Relaxed structures from a DFT study of the etch step (*Si)2(*SiH)Si(NH2) + HBr(g) → (*Si)2(*SiH)SiBr + NH3(g) (HBr replacing NH2) on Si(100)-(2×1), with one NH2 and one H on each dimer, and every NH2 on the same side of the row

They can include metastable forms, forms that only their symmetry keeps from distorting, and reference structures, such as a clean host or a free molecule. Many lattices were held, and may come from another functional. Learned potentials proposed many of the starting structures, and made any amorphous part.

A slab (1 Br, 29 H, 4 N and 56 Si atoms), relaxed in r2SCAN+rVV10 with the first 32 atoms held:
90
Lattice="10.8715 0 0 0 10.8715 0 0 0 27.5" pbc="T T F"
H 0.806 0.806 6.005
H 6.239 0.804 6
H 1.912 1.912 6.005
H 7.35 1.914 6
H 3.524 3.524 6.005
H 8.957 3.522 6
H 4.63 4.63 6.005
H 10.068 4.632 6
H 0.804 6.239 6
H 6.242 6.242 6.005
H 7.348 7.348 6.005
H 1.914 7.35 6
H 3.522 8.957 6
H 8.959 8.959 6.005
H 4.632 10.068 6
H 10.066 10.066 6.005
Si 0 0 6.928
Si 5.436 0 6.928
Si 2.718 2.718 6.928
Si 8.154 2.718 6.928
Si 0 5.436 6.928
Si 5.436 5.436 6.928
Si 2.718 8.154 6.928
Si 8.154 8.154 6.928
Si 4.077 1.359 8.287
Si 9.513 1.359 8.287
Si 1.359 4.077 8.287
Si 6.795 4.077 8.287
Si 4.077 6.795 8.287
Si 9.513 6.795 8.287
Si 1.359 9.513 8.287
Si 6.795 9.513 8.287
Si 8.135 0.018 9.639
Si 5.451 2.699 9.643
Si 10.851 2.745 9.642
Si 8.181 5.414 9.642
Si 2.689 5.458 9.643
Si 0.023 8.125 9.641
Si 5.416 8.173 9.639
Si 2.74 10.853 9.642
Si 1.362 1.369 10.92
Si 4.063 4.077 10.924
Si 6.807 6.803 10.916
Si 9.51 9.5 10.914
Si 6.8 1.361 11.066
Si 9.531 4.092 11.083
Si 1.344 6.78 11.085
Si 4.071 9.502 11.07
Si 5.442 5.436 12.216
Si 0.011 10.856 12.212
Si 2.707 2.727 12.265
Si 8.184 8.128 12.252
Si 5.449 10.854 12.446
Si 8.173 2.722 12.453
Si 0 5.438 12.529
Si 2.707 8.136 12.466
Si 9.601 1.282 13.681
Si 4.019 1.397 13.69
Si 6.743 4.152 13.688
Si 4.17 6.739 13.705
Si 6.884 9.446 13.697
Si 1.281 9.568 13.708
Si 1.411 3.992 13.803
Si 9.445 6.855 13.801
Si 2.235 0.475 14.905
Si 4.982 3.171 14.883
Si 3.311 4.89 14.882
Si 7.596 5.951 14.939
Si 8.658 10.408 14.939
Si 0.497 2.149 14.977
Si 5.941 7.692 14.951
Si 10.349 8.694 14.95
H 2.614 0.096 16.304
H 5.335 2.833 16.296
N 10.591 5.555 16.324
H 7.848 5.551 16.356
H 10.734 8.409 16.366
H 10.415 4.569 16.523
N 8.349 0.094 16.571
H 7.713 0.882 16.643
N 10.781 2.455 16.591
N 5.647 8.223 16.584
H 0.649 5.77 16.669
H 5.147 9.099 16.68
H 10.135 1.744 16.929
H 9.939 6.097 16.879
Br 3.096 5.399 17.115
H 5.23 7.542 17.208
H 8.039 10.25 17.221
H 0.604 2.647 17.304

A slab (1 Br, 29 H, 4 N and 56 Si atoms), relaxed in r2SCAN+rVV10 with the first 32 atoms held:
90
Lattice="10.8715 0 0 0 10.8715 0 0 0 27.5" pbc="T T F"
H 0.806 0.806 6.005
H 6.239 0.804 6
H 1.912 1.912 6.005
H 7.35 1.914 6
H 3.524 3.524 6.005
H 8.957 3.522 6
H 4.63 4.63 6.005
H 10.068 4.632 6
H 0.804 6.239 6
H 6.242 6.242 6.005
H 7.348 7.348 6.005
H 1.914 7.35 6
H 3.522 8.957 6
H 8.959 8.959 6.005
H 4.632 10.068 6
H 10.066 10.066 6.005
Si 0 0 6.928
Si 5.436 0 6.928
Si 2.718 2.718 6.928
Si 8.154 2.718 6.928
Si 0 5.436 6.928
Si 5.436 5.436 6.928
Si 2.718 8.154 6.928
Si 8.154 8.154 6.928
Si 4.077 1.359 8.287
Si 9.513 1.359 8.287
Si 1.359 4.077 8.287
Si 6.795 4.077 8.287
Si 4.077 6.795 8.287
Si 9.513 6.795 8.287
Si 1.359 9.513 8.287
Si 6.795 9.513 8.287
Si 8.13 0.023 9.639
Si 5.458 2.696 9.641
Si 10.85 2.744 9.641
Si 8.175 5.417 9.642
Si 2.695 5.458 9.644
Si 0.026 8.128 9.644
Si 5.41 8.176 9.641
Si 2.738 10.848 9.641
Si 1.36 1.364 10.914
Si 4.077 4.078 10.918
Si 6.789 6.795 10.918
Si 9.512 9.512 10.911
Si 6.795 1.358 11.074
Si 9.518 4.085 11.075
Si 1.361 6.791 11.087
Si 4.068 9.505 11.076
Si 2.736 2.703 12.233
Si 5.443 5.425 12.239
Si 8.153 8.154 12.227
Si 0.003 10.869 12.224
Si 8.16 2.727 12.46
Si 0.012 5.426 12.494
Si 2.728 8.135 12.494
Si 5.432 10.859 12.458
Si 9.594 1.304 13.694
Si 4.022 1.417 13.711
Si 1.46 3.972 13.732
Si 6.727 4.135 13.716
Si 4.183 6.703 13.746
Si 9.429 6.874 13.727
Si 6.864 9.446 13.704
Si 1.281 9.59 13.721
Si 2.217 0.51 14.921
Si 4.923 3.224 14.91
Si 7.644 5.931 14.938
H 1.284 6.867 14.879
Si 10.297 8.729 14.921
Si 8.617 10.441 14.935
Si 0.487 2.216 14.961
Si 5.969 7.669 14.969
Si 3.159 4.992 15.054
N 1.714 6.405 15.681
H 0.969 5.965 16.222
H 2.594 0.118 16.318
H 5.376 2.764 16.259
H 8.024 5.567 16.338
H 2.123 7.127 16.274
H 10.638 8.391 16.341
N 10.816 2.722 16.529
N 8.309 0.101 16.569
N 5.678 8.177 16.609
H 7.732 0.931 16.655
H 5.178 9.045 16.751
H 10.207 2.071 17.015
H 0.644 3.082 17.169
H 7.957 10.266 17.206
H 5.357 7.48 17.27
Br 3.333 4.8 17.445

A slab (1 Br, 29 H, 4 N and 56 Si atoms), relaxed in r2SCAN+rVV10 with the first 32 atoms held:
90
Lattice="10.8715 0 0 0 10.8715 0 0 0 27.5" pbc="T T F"
H 0.806 0.806 6.005
H 6.239 0.804 6
H 1.912 1.912 6.005
H 7.35 1.914 6
H 3.524 3.524 6.005
H 8.957 3.522 6
H 4.63 4.63 6.005
H 10.068 4.632 6
H 0.804 6.239 6
H 6.242 6.242 6.005
H 7.348 7.348 6.005
H 1.914 7.35 6
H 3.522 8.957 6
H 8.959 8.959 6.005
H 4.632 10.068 6
H 10.066 10.066 6.005
Si 0 0 6.928
Si 5.436 0 6.928
Si 2.718 2.718 6.928
Si 8.154 2.718 6.928
Si 0 5.436 6.928
Si 5.436 5.436 6.928
Si 2.718 8.154 6.928
Si 8.154 8.154 6.928
Si 4.077 1.359 8.287
Si 9.513 1.359 8.287
Si 1.359 4.077 8.287
Si 6.795 4.077 8.287
Si 4.077 6.795 8.287
Si 9.513 6.795 8.287
Si 1.359 9.513 8.287
Si 6.795 9.513 8.287
Si 8.131 0.027 9.642
Si 5.464 2.7 9.643
Si 10.841 2.743 9.638
Si 8.165 5.415 9.644
Si 2.699 5.461 9.643
Si 0.027 8.136 9.641
Si 5.413 8.17 9.643
Si 2.742 10.838 9.638
Si 1.347 1.346 10.894
Si 4.093 4.092 10.92
Si 6.784 6.79 10.932
Si 9.515 9.518 10.913
Si 6.799 1.365 11.083
Si 9.499 4.075 11.076
Si 1.369 6.804 11.078
Si 4.075 9.5 11.08
Si 10.869 0.006 12.241
Si 2.733 2.69 12.177
Si 8.164 8.151 12.219
Si 5.433 5.442 12.287
Si 10.861 5.45 12.446
Si 8.151 2.725 12.5
Si 2.728 8.143 12.504
Si 5.446 10.854 12.457
Si 1.426 3.983 13.622
Si 9.595 1.298 13.748
Si 4.01 1.419 13.674
Si 9.432 6.862 13.713
Si 6.891 9.44 13.697
Si 1.279 9.585 13.725
Si 6.729 4.157 13.774
Si 4.18 6.756 13.811
Si 3.226 4.858 14.837
Si 2.227 0.51 14.913
Si 0.549 2.241 14.936
Si 4.935 3.167 14.945
Si 10.35 8.66 14.928
Si 7.666 5.952 14.99
Si 6.007 7.709 15.036
Si 8.653 10.388 14.972
H 2.611 0.16 16.318
H 5.228 2.695 16.323
H 8.161 5.577 16.344
H 10.739 8.27 16.322
N 0.351 2.857 16.58
N 2.549 5.115 16.563
N 5.806 8.372 16.614
N 8.312 10.864 16.603
H 10.432 3.486 16.695
H 2.021 5.982 16.658
H 5.31 9.249 16.704
H 7.917 0.912 16.758
H 1.918 4.332 16.812
H 3.398 5.167 17.219
H 7.827 10.182 17.176
H 0.265 2.14 17.294
H 5.55 7.708 17.345
Br 5.364 5.314 17.829

A slab (1 Br, 29 H, 4 N and 56 Si atoms), relaxed in r2SCAN+rVV10 with the first 32 atoms held:
90
Lattice="10.8715 0 0 0 10.8715 0 0 0 27.5" pbc="T T F"
H 0.806 0.806 6.005
H 6.239 0.804 6
H 1.912 1.912 6.005
H 7.35 1.914 6
H 3.524 3.524 6.005
H 8.957 3.522 6
H 4.63 4.63 6.005
H 10.068 4.632 6
H 0.804 6.239 6
H 6.242 6.242 6.005
H 7.348 7.348 6.005
H 1.914 7.35 6
H 3.522 8.957 6
H 8.959 8.959 6.005
H 4.632 10.068 6
H 10.066 10.066 6.005
Si 0 0 6.928
Si 5.436 0 6.928
Si 2.718 2.718 6.928
Si 8.154 2.718 6.928
Si 0 5.436 6.928
Si 5.436 5.436 6.928
Si 2.718 8.154 6.928
Si 8.154 8.154 6.928
Si 4.077 1.359 8.287
Si 9.513 1.359 8.287
Si 1.359 4.077 8.287
Si 6.795 4.077 8.287
Si 4.077 6.795 8.287
Si 9.513 6.795 8.287
Si 1.359 9.513 8.287
Si 6.795 9.513 8.287
Si 8.127 0.022 9.642
Si 5.453 2.69 9.643
Si 10.856 2.741 9.644
Si 8.188 5.412 9.637
Si 2.693 5.454 9.642
Si 0.015 8.128 9.641
Si 5.41 8.184 9.638
Si 2.739 10.86 9.644
Si 1.364 1.368 10.933
Si 4.06 4.059 10.92
Si 6.808 6.806 10.894
Si 9.504 9.509 10.915
Si 6.789 1.355 11.081
Si 9.525 4.079 11.08
Si 1.349 6.786 11.075
Si 4.078 9.528 11.076
Si 5.465 5.418 12.175
Si 8.142 8.159 12.245
Si 0.004 10.858 12.219
Si 2.714 2.717 12.287
Si 2.702 8.165 12.443
Si 5.432 0.003 12.499
Si 8.167 2.709 12.456
Si 0.008 5.43 12.504
Si 4.171 6.728 13.614
Si 9.596 1.276 13.69
Si 6.733 4.143 13.679
Si 9.434 6.874 13.729
Si 1.3 9.601 13.715
Si 3.999 1.423 13.775
Si 1.4 3.98 13.802
Si 6.859 9.438 13.756
Si 3.295 4.931 14.834
Si 4.982 3.22 14.949
Si 7.641 5.924 14.919
Si 5.913 7.602 14.929
Si 10.371 8.675 14.924
Si 2.198 0.503 14.988
Si 0.439 2.187 15.029
Si 8.668 10.389 14.963
H 2.577 -0.001 16.339
H 5.462 2.926 16.324
H 7.977 5.56 16.33
H 10.744 8.299 16.328
N 10.584 2.598 16.533
N 3.023 5.633 16.546
N 8.374 0.028 16.605
H 2.151 6.155 16.626
N 5.298 7.784 16.58
H 4.733 8.615 16.739
H 7.579 0.632 16.78
H 9.877 1.938 16.846
H 3.802 6.273 16.787
H 2.974 4.792 17.209
H 0.376 2.795 17.282
H 6.001 7.745 17.31
H 8.452 10.216 17.345
Br 2.826 2.808 17.773

A slab (1 Br, 26 H, 3 N and 56 Si atoms), relaxed in r2SCAN+rVV10 with the first 32 atoms held:
86
Lattice="10.8715 0 0 0 10.8715 0 0 0 27.5" pbc="T T F"
H 0.806 0.806 6.005
H 6.239 0.804 6
H 1.912 1.912 6.005
H 7.35 1.914 6
H 3.524 3.524 6.005
H 8.957 3.522 6
H 4.63 4.63 6.005
H 10.068 4.632 6
H 0.804 6.239 6
H 6.242 6.242 6.005
H 7.348 7.348 6.005
H 1.914 7.35 6
H 3.522 8.957 6
H 8.959 8.959 6.005
H 4.632 10.068 6
H 10.066 10.066 6.005
Si 0 0 6.928
Si 5.436 0 6.928
Si 2.718 2.718 6.928
Si 8.154 2.718 6.928
Si 0 5.436 6.928
Si 5.436 5.436 6.928
Si 2.718 8.154 6.928
Si 8.154 8.154 6.928
Si 4.077 1.359 8.287
Si 9.513 1.359 8.287
Si 1.359 4.077 8.287
Si 6.795 4.077 8.287
Si 4.077 6.795 8.287
Si 9.513 6.795 8.287
Si 1.359 9.513 8.287
Si 6.795 9.513 8.287
Si 8.131 0.023 9.643
Si 5.458 2.696 9.642
Si 10.848 2.741 9.641
Si 8.177 5.413 9.64
Si 2.694 5.459 9.643
Si 0.023 8.13 9.641
Si 5.413 8.177 9.641
Si 2.741 10.849 9.64
Si 1.358 1.357 10.914
Si 4.077 4.077 10.917
Si 6.798 6.797 10.913
Si 9.514 9.511 10.915
Si 6.793 1.36 11.079
Si 9.513 4.078 11.077
Si 1.358 6.796 11.079
Si 4.075 9.512 11.077
Si 2.72 2.712 12.232
Si 5.444 5.433 12.23
Si 8.162 8.145 12.232
Si 0.008 10.862 12.231
Si 8.16 2.716 12.475
Si 0 5.434 12.477
Si 2.72 8.153 12.477
Si 5.437 10.866 12.475
Si 9.587 1.275 13.709
Si 4.004 1.423 13.721
Si 1.412 3.983 13.717
Si 6.73 4.15 13.72
Si 4.174 6.742 13.714
Si 9.447 6.867 13.727
Si 6.878 9.439 13.711
Si 1.285 9.576 13.726
Si 2.209 0.502 14.937
Si 4.94 3.214 14.928
Si 3.238 4.918 14.864
Si 7.649 5.943 14.938
Si 10.355 8.669 14.936
Si 0.483 2.191 14.97
Si 5.962 7.671 14.971
Si 8.638 10.388 14.958
H 2.589 0.13 16.337
H 5.273 2.882 16.344
H 8.021 5.56 16.337
H 10.733 8.293 16.332
N 8.108 0.059 16.512
N 10.827 2.482 16.606
N 5.666 8.202 16.603
H 10.03 3.101 16.704
H 5.094 9.034 16.698
Br 2.674 5.495 16.997
H 8.772 0.587 17.066
H 7.603 10.266 17.088
H 5.319 7.502 17.25
H 0.67 2.78 17.261

A slab (1 Br, 26 H, 3 N and 56 Si atoms), relaxed in r2SCAN+rVV10 with the first 32 atoms held:
86
Lattice="10.8715 0 0 0 10.8715 0 0 0 27.5" pbc="T T F"
H 0.806 0.806 6.005
H 6.239 0.804 6
H 1.912 1.912 6.005
H 7.35 1.914 6
H 3.524 3.524 6.005
H 8.957 3.522 6
H 4.63 4.63 6.005
H 10.068 4.632 6
H 0.804 6.239 6
H 6.242 6.242 6.005
H 7.348 7.348 6.005
H 1.914 7.35 6
H 3.522 8.957 6
H 8.959 8.959 6.005
H 4.632 10.068 6
H 10.066 10.066 6.005
Si 0 0 6.928
Si 5.436 0 6.928
Si 2.718 2.718 6.928
Si 8.154 2.718 6.928
Si 0 5.436 6.928
Si 5.436 5.436 6.928
Si 2.718 8.154 6.928
Si 8.154 8.154 6.928
Si 4.077 1.359 8.287
Si 9.513 1.359 8.287
Si 1.359 4.077 8.287
Si 6.795 4.077 8.287
Si 4.077 6.795 8.287
Si 9.513 6.795 8.287
Si 1.359 9.513 8.287
Si 6.795 9.513 8.287
Si 8.132 0.023 9.643
Si 5.459 2.696 9.642
Si 10.848 2.741 9.643
Si 8.178 5.41 9.638
Si 2.694 5.459 9.642
Si 0.023 8.132 9.641
Si 5.412 8.177 9.641
Si 2.737 10.85 9.641
Si 1.352 1.355 10.919
Si 4.077 4.078 10.917
Si 6.797 6.792 10.908
Si 9.515 9.514 10.917
Si 6.798 1.363 11.079
Si 9.51 4.076 11.08
Si 1.358 6.795 11.078
Si 4.073 9.513 11.075
Si 2.726 2.707 12.23
Si 5.445 5.432 12.231
Si 8.166 8.137 12.222
Si 0.002 10.865 12.244
Si 8.161 2.715 12.485
Si 10.866 5.44 12.478
Si 2.716 8.152 12.475
Si 5.44 10.867 12.466
Si 9.591 1.285 13.735
Si 4.01 1.419 13.718
Si 1.419 3.991 13.706
Si 6.731 4.154 13.725
Si 4.175 6.745 13.71
Si 9.443 6.871 13.733
Si 6.877 9.431 13.686
Si 1.284 9.573 13.729
Si 2.209 0.502 14.925
Si 4.942 3.211 14.929
Si 3.245 4.92 14.86
Si 7.648 5.946 14.948
Si 10.347 8.678 14.942
Si 8.614 10.39 14.949
Si 0.501 2.226 14.971
Si 5.965 7.677 14.963
H 2.588 0.135 16.327
H 5.269 2.88 16.347
H 8.014 5.573 16.347
H 10.721 8.301 16.34
N 7.995 0.029 16.478
N 0.049 2.768 16.556
N 5.667 8.229 16.591
H 5.065 9.042 16.67
H 0.542 3.575 16.92
H 8.47 0.726 17.033
Br 2.671 5.519 16.99
H 7.502 10.228 17.051
H 5.345 7.529 17.25
H 10.818 2.079 17.289

A slab (1 Br, 26 H, 3 N and 56 Si atoms), relaxed in r2SCAN+rVV10 with the first 32 atoms held:
86
Lattice="10.8715 0 0 0 10.8715 0 0 0 27.5" pbc="T T F"
H 0.806 0.806 6.006
H 6.239 0.804 6
H 1.912 1.912 6.006
H 7.35 1.914 6
H 3.524 3.524 6.006
H 8.957 3.522 6
H 4.63 4.63 6.006
H 10.068 4.632 6
H 0.804 6.239 6
H 6.242 6.242 6.006
H 7.348 7.348 6.006
H 1.914 7.35 6
H 3.522 8.957 6
H 8.959 8.959 6.006
H 4.632 10.068 6
H 10.066 10.066 6.006
Si 0 0 6.928
Si 5.436 0 6.928
Si 2.718 2.718 6.928
Si 8.154 2.718 6.928
Si 0 5.436 6.928
Si 5.436 5.436 6.928
Si 2.718 8.154 6.928
Si 8.154 8.154 6.928
Si 4.077 1.359 8.287
Si 9.513 1.359 8.287
Si 1.359 4.077 8.287
Si 6.795 4.077 8.287
Si 4.077 6.795 8.287
Si 9.513 6.795 8.287
Si 1.359 9.513 8.287
Si 6.795 9.513 8.287
Si 8.132 0.023 9.643
Si 5.457 2.696 9.643
Si 10.85 2.742 9.643
Si 8.177 5.414 9.641
Si 2.694 5.459 9.643
Si 0.022 8.13 9.641
Si 5.413 8.177 9.643
Si 2.742 10.848 9.641
Si 1.359 1.357 10.914
Si 4.075 4.078 10.919
Si 6.798 6.797 10.916
Si 9.512 9.51 10.916
Si 6.794 1.359 11.078
Si 9.514 4.079 11.079
Si 1.359 6.796 11.079
Si 4.076 9.511 11.08
Si 2.722 2.71 12.236
Si 5.443 5.433 12.232
Si 8.159 8.15 12.238
Si 0.011 10.859 12.229
Si 8.159 2.714 12.473
Si 10.87 5.441 12.481
Si 2.717 8.15 12.479
Si 5.443 10.863 12.476
Si 9.598 1.281 13.702
Si 4.005 1.416 13.72
Si 1.416 3.991 13.718
Si 6.736 4.152 13.72
Si 4.178 6.746 13.717
Si 9.442 6.869 13.734
Si 6.885 9.446 13.725
Si 1.29 9.582 13.729
Si 2.201 0.514 14.935
Si 4.943 3.211 14.92
Si 3.244 4.92 14.869
Si 7.649 5.94 14.949
Si 10.365 8.664 14.947
Si 0.472 2.227 14.968
Si 5.966 7.672 14.975
Si 8.676 10.391 14.964
H 2.587 0.134 16.331
H 5.282 2.873 16.336
H 8.018 5.56 16.346
H 10.737 8.294 16.346
N 10.764 2.737 16.512
N 8.382 0.054 16.597
N 5.663 8.185 16.61
H 7.836 0.903 16.698
H 5.144 9.048 16.718
Br 2.677 5.488 17.004
H 10.278 2.049 17.075
H 0.477 3.333 17.083
H 5.277 7.493 17.242
H 8.024 10.228 17.24

A slab (1 Br, 26 H, 3 N and 56 Si atoms), relaxed in r2SCAN+rVV10 with the first 32 atoms held:
86
Lattice="10.8715 0 0 0 10.8715 0 0 0 27.5" pbc="T T F"
H 0.806 0.806 6.005
H 6.239 0.804 6
H 1.912 1.912 6.005
H 7.35 1.914 6
H 3.524 3.524 6.005
H 8.957 3.522 6
H 4.63 4.63 6.005
H 10.068 4.632 6
H 0.804 6.239 6
H 6.242 6.242 6.005
H 7.348 7.348 6.005
H 1.914 7.35 6
H 3.522 8.957 6
H 8.959 8.959 6.005
H 4.632 10.068 6
H 10.066 10.066 6.005
Si 0 0 6.928
Si 5.436 0 6.928
Si 2.718 2.718 6.928
Si 8.154 2.718 6.928
Si 0 5.436 6.928
Si 5.436 5.436 6.928
Si 2.718 8.154 6.928
Si 8.154 8.154 6.928
Si 4.077 1.359 8.287
Si 9.513 1.359 8.287
Si 1.359 4.077 8.287
Si 6.795 4.077 8.287
Si 4.077 6.795 8.287
Si 9.513 6.795 8.287
Si 1.359 9.513 8.287
Si 6.795 9.513 8.287
Si 8.131 0.023 9.642
Si 5.457 2.696 9.642
Si 10.849 2.741 9.642
Si 8.176 5.414 9.64
Si 2.694 5.459 9.642
Si 0.022 8.131 9.64
Si 5.413 8.177 9.642
Si 2.742 10.848 9.64
Si 1.358 1.355 10.914
Si 4.075 4.077 10.918
Si 6.798 6.797 10.915
Si 9.511 9.51 10.915
Si 6.794 1.358 11.078
Si 9.512 4.078 11.078
Si 1.358 6.796 11.077
Si 4.076 9.511 11.079
Si 2.721 2.708 12.233
Si 5.443 5.432 12.23
Si 8.158 8.15 12.236
Si 0.008 10.858 12.229
Si 8.159 2.713 12.473
Si 10.869 5.441 12.477
Si 2.717 8.15 12.477
Si 5.443 10.862 12.476
Si 9.598 1.28 13.704
Si 4.003 1.414 13.717
Si 1.417 3.993 13.715
Si 6.734 4.151 13.719
Si 4.179 6.746 13.714
Si 9.441 6.869 13.729
Si 6.886 9.445 13.724
Si 1.288 9.58 13.727
Si 2.2 0.511 14.93
Si 4.941 3.209 14.919
Si 3.245 4.922 14.865
Si 7.65 5.94 14.945
Si 10.363 8.661 14.945
Si 0.478 2.23 14.964
Si 5.967 7.671 14.974
Si 8.676 10.39 14.965
H 2.587 0.131 16.325
H 5.282 2.87 16.334
H 8.023 5.557 16.34
H 10.739 8.288 16.342
N 10.781 2.737 16.512
N 8.382 0.038 16.602
N 5.66 8.181 16.61
H 7.858 0.898 16.719
H 5.125 9.036 16.715
Br 2.674 5.495 16.998
H 10.333 2.039 17.094
H 0.468 3.375 17.063
H 5.279 7.483 17.238
H 8.013 10.208 17.235
